Relaxed structures from a DFT study of a Ga vacancy near the interface of Al2O3 on GaN(0001)

They can include metastable forms and reference structures, such as a clean host or a free molecule. Learned potentials proposed many of the starting structures, and made any amorphous part.

A periodic cell (Al52Ga74H4N75O79, charge +4, net moment 1 μB), relaxed in r2SCAN:
284
Lattice="11.4785 0 0 -0.4415 11.47 0 -0.3313 -0.3754 23.6772" pbc="T T T"
N 0.795 10.096 0.037
N 8.743 2.465 0.127
N 2.53 4.018 0.074
N 10.953 4.794 0.135
N 7.861 5.503 0.055
N 6.538 0.18 0.238
N 0.338 1.703 0.19
N 4.744 6.273 0.177
N 6.958 8.558 0.16
N 3.902 9.37 0.186
N 1.685 7.067 0.253
N 10.038 7.837 0.305
N 9.149 10.894 0.292
Ga 5.162 1.493 0.663
Ga 2.16 2.21 0.683
Ga 7.358 3.745 0.677
Ga 4.312 4.478 0.75
Ga 2.55 10.641 0.714
Ga 8.298 0.741 0.847
Ga 10.475 3.02 0.768
Ga 1.225 5.25 0.793
Ga 9.574 6.008 0.804
Ga 6.553 6.754 0.77
Ga 3.48 7.581 0.811
Ga 0.339 8.358 0.808
Ga 5.667 9.836 0.815
Ga 10.961 11.353 0.767
Ga 8.677 9.09 0.881
N 5.188 1.456 2.673
N 2.114 2.222 2.676
N 10.504 2.989 2.733
N 7.397 3.742 2.692
N 4.306 4.503 2.726
N 6.53 6.798 2.745
N 2.552 10.642 2.696
N 10.947 11.398 2.726
N 8.287 0.705 2.788
N 1.227 5.278 2.752
N 9.613 6.026 2.77
N 3.436 7.576 2.764
N 0.351 8.334 2.758
N 8.72 9.101 2.821
N 5.647 9.868 2.769
Ga 3.434 0.958 3.311
Ga 0.356 1.718 3.327
Ga 5.641 3.23 3.324
Ga 2.548 3.997 3.35
Ga 4.763 6.285 3.347
Ga 3.871 9.369 3.342
Ga 0.796 10.127 3.295
Ga 6.508 0.198 3.355
Ga 8.728 2.499 3.36
Ga 10.943 4.763 3.383
Ga 7.841 5.512 3.357
Ga 1.673 7.056 3.369
Ga 10.056 7.812 3.364
Ga 6.95 8.578 3.395
Ga 9.176 10.896 3.365
N 6.524 0.193 5.328
N 3.416 0.952 5.314
N 0.353 1.702 5.325
N 8.746 2.48 5.336
N 5.64 3.235 5.308
N 2.531 4.014 5.333
N 7.856 5.536 5.331
N 4.754 6.309 5.321
N 3.853 9.374 5.336
N 0.784 10.123 5.251
N 10.946 4.761 5.362
N 1.655 7.074 5.356
N 10.072 7.828 5.358
N 6.958 8.605 5.36
N 9.195 10.887 5.353
Ga 2.51 10.64 5.847
Ga -0.064 -0.089 5.858
Ga 8.298 0.693 5.937
Ga 5.188 1.456 5.926
Ga 2.104 2.236 5.948
Ga 7.41 3.751 5.934
Ga 4.314 4.517 5.911
Ga 6.528 6.806 5.938
Ga 3.431 7.576 5.935
Ga 0.351 8.379 5.876
Ga 8.735 9.098 5.947
Ga 5.625 9.886 5.94
Ga 10.511 2.973 5.963
Ga 1.218 5.294 5.984
Ga 9.618 6.04 5.96
N 8.357 0.642 7.914
N 5.132 1.409 7.896
N 2.094 2.252 7.936
N 7.426 3.744 7.898
N 4.307 4.529 7.869
N 9.66 6.087 7.94
N 6.538 6.828 7.899
N 3.411 7.588 7.911
N 8.747 9.092 7.923
N 5.55 9.898 7.912
N 2.155 10.544 7.915
N -0.235 11.128 7.93
N 10.558 2.913 7.952
N 1.202 5.379 7.987
N 0.444 8.749 7.953
N 0.789 10.142 8.195
Ga 6.522 0.199 8.53
Ga 8.748 2.452 8.519
Ga 5.624 3.238 8.47
Ga 2.565 4.053 8.544
Ga 7.854 5.55 8.542
Ga 4.772 6.308 8.487
Ga 6.939 8.626 8.504
Ga 3.781 9.356 8.522
Ga 3.355 0.957 8.562
Ga 0.409 1.649 8.623
Ga 10.922 4.764 8.587
Ga 1.682 7.173 8.617
Ga 10.07 7.874 8.606
Ga 9.244 10.825 8.557
N 5.625 3.271 10.393
N 4.767 6.347 10.414
N 7.006 8.683 10.441
N 6.492 0.256 10.483
N 3.376 0.94 10.513
N 8.736 2.459 10.455
N 2.598 4.003 10.511
N 7.8 5.542 10.509
N 3.819 9.393 10.461
N 9.258 10.876 10.494
N 0.351 1.64 10.613
N 10.883 4.768 10.567
N 1.667 7.104 10.616
N 10.094 7.779 10.568
Ga 7.38 3.723 11.038
Ga 5.195 1.564 11.145
Ga 10.445 2.97 11.134
Ga 4.391 4.571 11.07
Ga 1.232 5.206 11.086
Ga 6.506 6.88 11.08
Ga 3.495 7.6 11.131
Ga 8.775 9.121 11.139
Ga 5.686 9.931 11.071
Ga 8.264 0.7 11.151
Ga 2.13 2.25 11.227
Ga 9.488 5.973 11.306
Ga 2.896 10.742 11.352
Ga 11.197 0.038 11.453
Ga 0.214 7.875 11.558
H 8.433 0.52 12.669
O 7.293 3.295 12.835
O 6.614 7.43 12.822
O -0.053 10.56 12.837
O 4.789 1.881 12.904
O 4.833 4.75 12.896
O 1.08 5.048 12.899
O 3.939 7.539 12.891
O 9.137 8.938 12.938
O 5.304 10.037 12.862
O 1.819 2.433 13.033
O 10.36 2.941 13.041
O 9.025 6.119 13.138
O 2.595 10.807 13.122
O 0.234 7.735 13.373
Al 8.155 7.669 13.7
Al 5.589 3.248 13.754
Al 0.453 3.566 13.801
Al 5.332 8.414 13.841
Al 8.683 2.873 13.885
Al 4.145 6.068 13.88
Al 4.19 10.923 14.018
Al 0.88 6.273 14.249
Al 10.564 9.09 14.209
Al 1.147 11.153 14.312
Al 2.812 2.385 14.541
O 8.61 1.288 14.704
O 2.602 6.083 14.716
O -0.368 5.026 14.793
Al 9.323 5.687 14.939
O 6.99 8.649 14.851
O 0.341 0.782 15.008
O 4.128 3.521 14.985
O 5.149 6.881 15.043
O 4.293 9.437 15.003
O 5.516 0.519 15.056
O 9.635 7.607 15.108
O 3.014 0.708 15.192
O 6.645 2.963 15.216
O 8.911 3.986 15.173
O 0.676 9.65 15.207
O 9.45 10.242 15.207
O 1.35 3.111 15.344
Al 10.101 0.513 15.359
Al 7.021 1.182 15.63
O 7.555 5.952 15.684
Al 7.962 9.659 15.967
Al 6.525 7.333 16.156
Al 7.432 4.212 16.299
O 0.781 6.529 16.318
Al 2.53 6.508 16.431
Al 4.499 0.862 16.564
Al 0.615 1.981 16.625
Al -0.122 5.035 16.591
O 7.266 11.118 16.571
Al 4.318 3.947 16.72
Al 4.086 9.173 16.701
O 10.315 1.512 16.778
O 2.592 8.225 16.811
Al 0.989 9.118 16.875
O 9.803 5.815 16.951
Al 9.602 7.587 17.059
O 7.968 8.281 17.086
O 6.154 1.458 17.244
O 3.795 2.369 17.319
O 5.898 4.522 17.351
O 3.19 5.204 17.396
O 5.328 8.045 17.357
O 10.792 8.852 17.424
O 0.08 3.586 17.521
O 3.977 10.766 17.478
O 8.508 3.827 17.764
O 1.47 1.297 18.01
Al 9.543 2.451 18.036
Al 7.145 0.371 18.113
O 1.55 9.844 18.456
Al 9.062 5.341 18.712
O 8.508 1.182 18.764
O 9.674 7.201 18.985
Al 3.399 2.35 19.057
Al 5.067 7.673 19.082
Al 10.273 9.316 19.108
Al 1.53 -0.021 19.175
Al 5.896 4.649 19.189
O 1.61 6.64 19.321
O 8.678 10.114 19.341
O 5.902 10.786 19.264
O -0.632 11.015 19.301
Al 0.322 3.475 19.398
O 2.159 3.653 19.369
Al 2.903 5.33 19.359
O 4.63 6.001 19.397
O 3.731 8.806 19.407
Al 4.088 10.651 19.387
O 10.583 2.194 19.478
O 10.704 4.957 19.457
O 3.385 0.612 19.596
Al 1.922 8.442 19.634
Al 9.875 0.503 19.696
O 4.868 3.265 19.687
O 7.531 5.204 19.705
Al -0.232 6.669 19.84
O 6.499 8.086 19.941
Al 7.115 9.678 19.873
O 0.095 8.496 20.074
O 1.579 -0.288 21.125
O 0.532 3.629 21.313
O 3.014 5.178 21.286
O 3.961 10.617 21.322
O 9.334 0.633 21.422
O 6.736 2.068 21.371
O 3.414 2.302 21.53
O 5.797 4.781 21.55
O 2.026 8.622 21.456
Al 5.263 2.946 21.581
O 8.958 3.859 21.588
O 10.773 6.322 21.571
O 7.24 9.756 21.642
Al 3.155 0.464 21.666
Al 7.597 5.133 21.655
O 8.014 6.919 21.735
O 4.822 7.643 21.738
O 10.024 9.264 21.752
Al 0.468 9.592 21.756
Al 8.353 2.133 21.91
Al 2.235 3.66 21.852
Al 10.601 4.52 21.925
Al 6.625 8.068 21.891
Al 4.464 5.902 21.986
Al 3.65 8.996 22.003
Al 8.76 10.479 22.146
Al 9.616 7.532 22.154
H -0.018 1.319 22.845
H 6.247 -0.222 22.893
H 1.359 6.715 22.909
N 3.093 0.528 23.646
N 5.263 2.875 23.665

A periodic cell (Al52Ga74H4N75O79, charge +3), relaxed in r2SCAN:
284
Lattice="11.4785 0 0 -0.4415 11.47 0 -0.3313 -0.3754 23.6772" pbc="T T T"
N 7.846 5.496 0.045
N 8.727 2.462 0.112
N 2.518 4.003 0.084
N 10.943 4.788 0.128
N 0.788 10.088 0.055
N 6.52 0.174 0.244
N 0.329 1.695 0.193
N 4.738 6.264 0.178
N 6.946 8.557 0.16
N 3.893 9.365 0.194
N 1.672 7.066 0.283
N 10.035 7.835 0.315
N 9.142 10.898 0.284
Ga 5.142 1.486 0.676
Ga 2.152 2.193 0.7
Ga 7.339 3.736 0.669
Ga 4.303 4.465 0.749
Ga 2.541 10.632 0.734
Ga 8.282 0.738 0.841
Ga 10.459 3.009 0.76
Ga 1.214 5.234 0.79
Ga 9.559 5.996 0.789
Ga 6.545 6.751 0.767
Ga 3.48 7.577 0.813
Ga 0.33 8.364 0.84
Ga 5.653 9.831 0.829
Ga 10.951 11.348 0.78
Ga 8.662 9.097 0.869
N 5.155 1.437 2.687
N 2.101 2.193 2.688
N 10.481 2.976 2.719
N 7.373 3.723 2.684
N 4.29 4.489 2.726
N 1.213 5.251 2.748
N 6.515 6.787 2.74
N 2.528 10.625 2.717
N 10.926 11.389 2.732
N 8.262 0.697 2.775
N 9.588 6.002 2.753
N 3.433 7.569 2.771
N 0.334 8.332 2.823
N 8.69 9.1 2.803
N 5.618 9.858 2.781
Ga 5.62 3.208 3.331
Ga 7.813 5.487 3.349
Ga 4.755 6.265 3.349
Ga 1.685 7.016 3.336
Ga 9.992 7.792 3.317
Ga 6.489 0.192 3.365
Ga 3.411 0.928 3.365
Ga 0.332 1.71 3.351
Ga 8.708 2.484 3.363
Ga 2.538 3.964 3.356
Ga 10.922 4.742 3.373
Ga 6.925 8.571 3.394
Ga 3.845 9.368 3.381
Ga 0.779 10.164 3.35
Ga 9.151 10.897 3.38
N 6.489 0.185 5.326
N 0.325 1.704 5.305
N 8.722 2.469 5.332
N 5.612 3.205 5.308
N 2.521 3.976 5.335
N 10.925 4.754 5.343
N 7.825 5.509 5.317
N 4.742 6.284 5.32
N 10.007 7.799 5.335
N 0.736 10.128 5.344
N 9.146 10.883 5.326
N 3.376 0.885 5.373
N 1.657 7.033 5.354
N 6.933 8.589 5.353
N 3.817 9.366 5.374
Ga 0.308 8.327 5.54
Ga 7.38 3.722 5.94
Ga 4.299 4.488 5.919
Ga 9.583 6.003 5.937
Ga 6.516 6.793 5.936
Ga 3.436 7.562 5.933
Ga 8.706 9.118 5.94
Ga 5.609 9.883 5.944
Ga 11.328 -0.053 6.026
Ga 8.262 0.684 5.963
Ga 5.151 1.43 5.959
Ga 2.067 2.19 5.975
Ga 10.488 2.96 5.977
Ga 1.201 5.243 5.966
Ga 2.458 10.586 6.031
N 11.319 -0.019 7.896
N 8.249 0.675 7.925
N 5.11 1.414 7.918
N 2.068 2.193 7.95
N 10.506 3 7.946
N 7.388 3.729 7.9
N 4.302 4.506 7.876
N 9.604 6.033 7.907
N 6.551 6.826 7.895
N 3.455 7.572 7.9
N 8.744 9.12 7.906
N 5.608 9.902 7.906
N 1.201 5.292 7.958
N 2.37 10.508 8.164
Ga 8.735 2.451 8.528
Ga 5.613 3.209 8.508
Ga 2.578 3.947 8.547
Ga 4.817 6.264 8.496
Ga 6.939 8.64 8.518
Ga 6.494 0.224 8.576
Ga 3.368 0.949 8.645
Ga 0.306 1.637 8.597
Ga 10.893 4.758 8.598
Ga 7.807 5.494 8.556
Ga 3.933 9.314 8.6
Ga 9.228 10.924 8.554
Ga 1.913 6.877 8.685
Ga 9.737 7.735 8.672
N 1.339 9.769 8.86
N 1.216 9.886 10.115
N 5.646 3.272 10.433
N 4.8 6.328 10.414
N 7.021 8.679 10.447
N 6.489 0.271 10.529
N 8.751 2.476 10.472
N 2.613 3.987 10.5
N 7.839 5.556 10.516
N 10.094 7.791 10.521
N 3.939 9.364 10.509
N 9.223 10.901 10.519
N 3.431 0.981 10.569
N 0.35 1.663 10.628
N 10.889 4.78 10.565
N 1.742 7.02 10.576
Ga 1.235 5.188 11.046
Ga 7.403 3.738 11.055
Ga 4.395 4.565 11.09
Ga 6.531 6.878 11.089
Ga 3.554 7.597 11.149
Ga 8.773 9.153 11.132
Ga 5.702 9.944 11.123
Ga 8.265 0.718 11.182
Ga 5.176 1.566 11.212
Ga 2.131 2.235 11.221
Ga 10.466 2.974 11.156
Ga 0.355 8.188 11.227
Ga 2.711 10.681 11.205
Ga 9.545 6.011 11.323
Ga 11.231 0.019 11.399
H 8.393 0.604 12.708
O 6.597 7.408 12.835
O 7.328 3.357 12.864
O 4.816 4.803 12.91
O 1.137 5.013 12.853
O 3.9 7.521 12.926
O 9.104 8.928 12.918
O 5.344 10.03 12.91
O -0.125 10.602 12.892
O 4.757 1.978 12.973
O 1.85 2.441 13.031
O 2.579 10.782 13.045
O 10.413 3.007 13.076
O 9.056 6.126 13.14
O 0.256 7.813 13.099
Al 8.145 7.658 13.696
Al 5.628 3.331 13.771
Al 0.538 3.573 13.822
Al 8.734 2.914 13.901
Al 4.071 6.067 13.945
Al 5.314 8.414 13.851
Al 0.879 6.363 13.962
Al 4.155 10.934 13.998
Al 10.581 9.132 14.097
Al 1.172 11.103 14.281
Al 2.921 2.371 14.476
O 8.681 1.333 14.735
O -0.242 5.211 14.839
O 2.467 6.189 14.761
Al 9.38 5.737 14.945
O 6.989 8.639 14.852
O 5.583 0.501 15.019
O 4.152 3.617 14.984
O 4.27 9.448 14.999
O 0.43 0.748 15.083
O 3.113 0.672 15.128
O 5.115 6.88 15.075
O 9.691 7.634 15.084
O 6.694 2.99 15.221
O 8.998 4.028 15.184
O 0.698 9.574 15.17
O 9.463 10.256 15.155
O 1.433 3.093 15.338
Al 10.165 0.51 15.368
Al 7.071 1.189 15.608
O 7.56 5.969 15.63
Al 7.993 9.659 15.936
Al 6.529 7.337 16.152
Al 7.479 4.243 16.292
Al 4.566 0.849 16.525
Al 2.462 6.522 16.504
Al 0.675 1.997 16.623
O 7.312 11.117 16.564
Al 4.348 3.975 16.723
Al -0.111 5.126 16.658
Al 4.102 9.185 16.694
O 10.382 1.494 16.802
O 0.752 6.625 16.807
O 2.63 8.238 16.823
O 9.757 5.839 16.938
Al 0.972 9.025 16.861
Al 9.63 7.618 17.055
O 7.988 8.285 17.069
O 6.195 1.458 17.22
O 3.834 2.363 17.249
O 5.931 4.546 17.352
O 3.212 5.214 17.405
O 5.354 8.071 17.366
O 10.75 8.941 17.413
O 0.081 3.604 17.493
O 4.011 10.779 17.48
O 8.528 3.836 17.764
Al 9.58 2.468 18.014
Al 7.18 0.372 18.095
O 1.558 1.38 18.076
O 1.546 9.832 18.442
O 8.534 1.199 18.747
Al 9.064 5.366 18.704
Al 3.297 2.313 18.943
O 9.698 7.218 18.98
Al 5.076 7.685 19.079
Al 10.293 9.352 19.102
Al 1.558 -0.031 19.178
Al 5.89 4.644 19.19
O 5.932 10.805 19.264
O -0.612 11.056 19.29
Al 0.327 3.501 19.385
O 2.148 3.673 19.356
O 10.716 4.979 19.436
Al 2.926 5.325 19.382
O 4.643 6.015 19.412
O 1.661 6.649 19.43
O 3.75 8.827 19.427
O 8.699 10.135 19.375
Al 4.118 10.666 19.387
O 10.596 2.22 19.477
O 3.4 0.604 19.603
O 4.806 3.272 19.649
Al 1.942 8.454 19.645
Al 9.89 0.532 19.693
O 7.533 5.213 19.701
Al -0.204 6.684 19.83
O 6.505 8.097 19.949
Al 7.13 9.688 19.877
O 0.103 8.517 20.075
O 1.586 -0.292 21.132
O 6.724 2.084 21.343
O 0.534 3.642 21.311
O 3.035 5.146 21.305
O 3.983 10.626 21.338
O 9.336 0.648 21.418
Al 5.23 2.938 21.536
O 5.796 4.77 21.532
O 2.032 8.639 21.473
O 3.408 2.289 21.56
O 8.957 3.863 21.58
Al 7.594 5.134 21.641
O 10.775 6.327 21.566
O 7.244 9.761 21.648
Al 3.161 0.461 21.672
O 8.017 6.922 21.743
O 4.825 7.642 21.748
O 10.033 9.268 21.765
Al 0.474 9.591 21.765
Al 8.338 2.14 21.897
Al 2.233 3.644 21.862
Al 10.601 4.524 21.918
Al 6.626 8.073 21.89
Al 4.472 5.896 21.986
Al 3.658 9.002 22.008
Al 8.766 10.489 22.137
Al 9.623 7.534 22.156
H -0.019 1.306 22.848
H 6.217 -0.232 22.899
H 1.333 6.727 22.939
N 3.081 0.513 23.657
N 5.249 2.863 23.663

A periodic cell (Al52Ga74H4N75O79, charge +2, net moment 1 μB), relaxed in r2SCAN:
284
Lattice="11.4785 0 0 -0.4415 11.47 0 -0.3313 -0.3754 23.6772" pbc="T T T"
N 0.792 10.09 0.039
N 8.736 2.462 0.121
N 2.526 4.011 0.074
N 10.949 4.79 0.128
N 7.856 5.499 0.052
N 6.536 0.175 0.239
N 0.335 1.698 0.186
N 4.747 6.266 0.183
N 1.685 7.06 0.249
N 6.959 8.555 0.159
N 3.905 9.364 0.186
N 10.035 7.833 0.298
N 9.146 10.893 0.286
Ga 5.159 1.489 0.666
Ga 2.159 2.203 0.685
Ga 7.349 3.742 0.676
Ga 4.31 4.468 0.748
Ga 2.55 10.633 0.716
Ga 8.295 0.738 0.848
Ga 10.471 3.016 0.764
Ga 1.222 5.242 0.791
Ga 9.57 6.003 0.801
Ga 6.555 6.751 0.774
Ga 3.48 7.575 0.81
Ga 0.337 8.35 0.806
Ga 5.667 9.831 0.819
Ga 10.959 11.348 0.767
Ga 8.678 9.088 0.88
N 5.189 1.446 2.674
N 2.114 2.21 2.674
N 10.502 2.978 2.728
N 7.398 3.732 2.691
N 4.308 4.491 2.724
N 1.227 5.267 2.747
N 6.533 6.789 2.744
N 2.553 10.632 2.692
N 10.946 11.389 2.721
N 8.287 0.697 2.786
N 9.613 6.016 2.764
N 3.437 7.566 2.76
N 0.351 8.323 2.751
N 8.722 9.093 2.816
N 5.649 9.86 2.768
Ga 3.436 0.946 3.318
Ga 0.356 1.707 3.332
Ga 5.643 3.218 3.333
Ga 4.766 6.273 3.349
Ga 3.872 9.36 3.347
Ga 0.797 10.117 3.298
Ga 6.509 0.189 3.366
Ga 8.728 2.489 3.369
Ga 2.55 3.985 3.354
Ga 10.943 4.752 3.385
Ga 7.842 5.5 3.364
Ga 1.674 7.045 3.371
Ga 10.056 7.803 3.369
Ga 6.952 8.57 3.401
Ga 9.177 10.888 3.373
N 0.787 10.111 5.239
N 6.527 0.18 5.332
N 3.421 0.936 5.309
N 0.357 1.688 5.319
N 8.749 2.465 5.338
N 5.647 3.219 5.31
N 2.537 3.996 5.329
N 7.86 5.518 5.33
N 4.761 6.293 5.315
N 1.659 7.059 5.347
N 10.073 7.814 5.35
N 3.857 9.363 5.326
N 9.198 10.876 5.349
N 10.947 4.744 5.356
N 6.959 8.592 5.357
Ga 5.189 1.441 5.946
Ga 4.32 4.501 5.921
Ga 6.534 6.792 5.948
Ga 3.438 7.564 5.935
Ga 0.355 8.367 5.883
Ga 2.512 10.624 5.862
Ga -0.5 11.365 5.873
Ga 8.302 0.678 5.958
Ga 2.11 2.216 5.96
Ga 10.516 2.954 5.977
Ga 7.415 3.735 5.956
Ga 1.223 5.276 5.985
Ga 9.623 6.026 5.968
Ga 8.737 9.087 5.957
Ga 5.625 9.873 5.955
N 8.364 0.623 7.924
N 5.135 1.393 7.906
N 2.103 2.227 7.93
N 7.436 3.724 7.915
N 4.32 4.508 7.87
N 9.667 6.069 7.932
N 6.55 6.811 7.898
N 3.43 7.571 7.889
N 0.45 8.728 7.922
N 8.744 9.08 7.915
N 5.548 9.885 7.913
N 2.159 10.524 7.894
N -0.23 11.11 7.911
N 10.566 2.886 7.952
N 1.208 5.351 7.968
N 0.795 10.12 8.163
Ga 5.63 3.216 8.505
Ga 2.574 4.026 8.548
Ga 4.782 6.291 8.493
Ga 6.937 8.615 8.522
Ga 6.525 0.183 8.56
Ga 3.358 0.934 8.61
Ga 8.762 2.428 8.552
Ga 10.925 4.739 8.592
Ga 7.866 5.537 8.566
Ga 1.702 7.149 8.601
Ga 10.066 7.861 8.618
Ga 3.779 9.337 8.554
Ga 9.255 10.804 8.586
Ga 0.423 1.625 8.654
N 5.629 3.236 10.424
N 4.785 6.325 10.411
N 6.981 8.682 10.448
N 6.511 0.243 10.497
N 3.361 0.866 10.54
N 8.758 2.432 10.483
N 2.598 3.989 10.501
N 7.838 5.539 10.524
N 10.131 7.795 10.549
N 3.781 9.396 10.472
N 9.314 10.858 10.508
N 0.371 1.579 10.621
N 10.887 4.727 10.555
N 1.685 7.082 10.558
Ga 7.401 3.709 11.046
Ga 1.222 5.239 11.013
Ga 4.388 4.553 11.074
Ga 6.521 6.869 11.085
Ga 3.498 7.59 11.1
Ga 8.773 9.11 11.119
Ga 5.601 9.934 11.064
Ga 8.314 0.652 11.177
Ga 5.146 1.493 11.165
Ga 2.14 2.216 11.217
Ga 10.488 2.906 11.158
Ga 9.563 6.023 11.296
Ga 0.384 8.319 11.347
Ga 2.394 10.551 11.257
Ga -0.444 11.223 11.355
H 8.388 0.502 12.699
O 1.102 5.053 12.834
O 6.591 7.398 12.836
O 4.771 1.922 12.922
O 7.318 3.334 12.854
O 4.793 4.774 12.906
O 3.891 7.516 12.886
O 9.08 8.962 12.931
O 5.303 10.014 12.866
O 1.835 2.465 13.03
O 10.404 3.003 13.076
O 9.055 6.14 13.134
O -0.257 10.712 13.134
O 2.526 10.82 13.113
O 0.228 7.85 13.197
Al 5.602 3.288 13.743
Al 8.143 7.674 13.687
Al 0.512 3.611 13.802
Al 5.3 8.409 13.821
Al 8.724 2.908 13.895
Al 4.058 6.069 13.911
Al 0.86 6.383 13.974
Al 4.146 10.926 13.955
Al 10.561 9.185 14.135
Al 1.138 11.117 14.371
Al 2.844 2.387 14.518
O 8.66 1.325 14.731
O 2.464 6.181 14.749
O -0.266 5.224 14.839
Al 9.36 5.743 14.931
O 6.965 8.641 14.853
O 5.547 0.493 15.007
O 4.13 3.575 14.981
O 4.261 9.445 14.977
O 5.092 6.873 15.06
O 9.643 7.64 15.105
O 3.069 0.722 15.198
O 0.435 0.767 15.225
O 6.67 2.984 15.207
O 8.975 4.033 15.175
O 0.695 9.584 15.248
O 9.439 10.261 15.235
O 1.376 3.133 15.34
Al 10.153 0.521 15.389
Al 7.038 1.183 15.594
O 7.541 5.966 15.646
Al 7.953 9.659 15.953
Al 6.504 7.335 16.136
Al 7.454 4.24 16.276
Al 4.517 0.856 16.507
Al 2.468 6.522 16.488
O 7.254 11.114 16.568
Al 0.634 2.02 16.654
Al 4.326 3.965 16.715
Al -0.115 5.14 16.652
Al 4.092 9.19 16.672
O 10.318 1.54 16.818
O 0.754 6.644 16.784
O 2.636 8.23 16.847
Al 0.961 8.987 16.893
O 9.753 5.842 16.957
Al 9.594 7.621 17.05
O 7.952 8.286 17.087
O 6.156 1.468 17.206
O 3.802 2.371 17.273
O 5.907 4.537 17.344
O 3.196 5.209 17.402
O 5.336 8.072 17.355
O 10.737 8.912 17.446
O 0.1 3.636 17.512
O 3.991 10.777 17.472
O 8.493 3.847 17.764
Al 9.502 2.464 18.042
Al 7.127 0.377 18.088
O 1.513 1.415 18.134
O 1.537 9.829 18.464
Al 9.051 5.371 18.709
O 8.48 1.187 18.771
Al 3.283 2.319 18.965
O 9.672 7.213 19.01
Al 5.067 7.684 19.067
Al 10.272 9.339 19.121
Al 1.536 -0.029 19.191
Al 5.88 4.64 19.177
O 5.903 10.802 19.264
O -0.633 11.049 19.301
Al 0.311 3.487 19.381
O 2.143 3.683 19.388
Al 2.916 5.332 19.379
O 4.636 6.013 19.404
O 1.643 6.646 19.428
O 3.742 8.818 19.44
O 8.681 10.136 19.379
Al 4.092 10.658 19.376
O 10.548 2.226 19.481
O 10.694 4.969 19.463
O 3.388 0.602 19.604
Al 9.862 0.522 19.692
O 4.809 3.269 19.661
O 7.517 5.206 19.706
Al 1.933 8.449 19.653
Al -0.221 6.678 19.837
O 6.494 8.098 19.944
Al 7.109 9.691 19.874
O 0.094 8.511 20.089
O 1.577 -0.287 21.136
O 0.523 3.622 21.317
O 3.03 5.162 21.309
O 3.974 10.625 21.335
O 9.326 0.643 21.424
O 6.723 2.079 21.355
Al 5.233 2.941 21.54
O 5.791 4.77 21.546
O 2.029 8.639 21.476
O 3.406 2.292 21.555
O 8.949 3.861 21.588
Al 7.587 5.131 21.644
O 10.774 6.325 21.574
O 7.229 9.762 21.646
Al 3.16 0.462 21.666
O 8.009 6.918 21.733
Al 2.23 3.651 21.846
O 4.826 7.639 21.751
O 10.017 9.268 21.757
Al 0.468 9.59 21.761
Al 8.338 2.138 21.906
Al 10.597 4.521 21.914
Al 6.623 8.07 21.888
Al 4.471 5.897 21.994
Al 3.659 9 22
Al 9.613 7.531 22.146
Al 8.754 10.484 22.139
H -0.018 1.315 22.842
H 6.241 -0.229 22.894
H 1.359 6.707 22.905
N 3.091 0.519 23.65
N 5.259 2.867 23.663
